Relaxed structures: I4/mmm La2O2Te(101) on I41/amd GdVO4(100)

3 cells of La2O2Te(101) on 2 of GdVO4(100), with [13-1] along [01-1]; the film is strained by +4.5% and +2.4% in the plane and −1.6% along its normal. The learned potential PET-MAD placed the film on the substrate, for up to three pairs of terminations. DFT then relaxed up to 6 Å on each side of the interface, with the rest of the substrate held and the rest of the film rigid, and the same atoms of each slab alone.

The strained slab of I4/mmm La2O2Te(101) alone (30 La, 30 O and 15 Te atoms), relaxed in r2SCAN+rVV10:
75
Lattice="6.3167 7.1589 0 -6.3167 7.1589 0 0 0 30.72" pbc="T T F"
La -1.068 5.34 6.579
La 3.143 5.341 6.579
La 1.038 12.499 6.579
O -3.173 6.322 6.708
O 1.038 6.322 6.708
O 5.249 6.323 6.708
Te 1.038 2.885 7.637
Te -1.068 10.044 7.637
Te 3.143 10.043 7.637
O -5.279 6.142 8.645
O -1.068 6.142 8.646
O 3.143 6.142 8.646
La -3.174 7.29 8.876
La 1.037 7.29 8.876
La 5.248 7.29 8.875
La -1.068 4.314 10.213
La 3.143 4.314 10.213
La 1.037 11.473 10.213
O -3.173 5.512 10.536
O 1.038 5.513 10.536
O -1.068 12.671 10.536
Te 1.039 1.619 11.498
Te -1.066 8.778 11.498
Te 3.145 8.778 11.498
O -1.068 4.889 12.469
O 3.143 4.889 12.469
O 1.038 12.047 12.469
La -3.175 6.024 12.841
La 1.036 6.024 12.841
La 5.248 6.024 12.841
La -1.068 3.087 14.016
La -3.173 10.246 14.016
La 1.038 10.246 14.016
O -3.175 4.218 14.393
O 1.037 4.218 14.393
O -1.069 11.377 14.393
Te -5.277 7.488 15.358
Te -1.066 7.488 15.358
Te 3.145 7.488 15.358
O -1.068 3.599 16.329
O 3.143 3.599 16.329
O 1.038 10.758 16.329
La -3.175 4.734 16.701
La 1.037 4.734 16.701
La -1.069 11.893 16.701
La -1.068 1.797 17.877
La -3.173 8.956 17.877
La 1.038 8.956 17.877
O 1.036 2.928 18.253
O -1.069 10.087 18.253
O 3.142 10.087 18.253
Te -5.277 6.198 19.219
Te -1.066 6.198 19.219
Te 3.145 6.198 19.219
O -1.067 2.324 20.173
O -3.172 9.482 20.173
O 1.039 9.482 20.173
La 1.035 3.52 20.479
La -1.07 10.679 20.479
La 3.141 10.679 20.479
La -3.171 7.704 21.811
La 1.04 7.704 21.811
La 5.251 7.704 21.811
O 1.039 1.698 22.051
O -1.066 8.857 22.051
O 3.145 8.857 22.051
Te -1.068 4.967 23.094
Te 3.143 4.967 23.094
Te 1.038 12.126 23.094
O -1.065 1.486 23.98
O -3.171 8.645 23.98
O 1.04 8.645 23.98
La 1.038 2.478 24.121
La -1.067 9.637 24.121
La 3.144 9.637 24.121
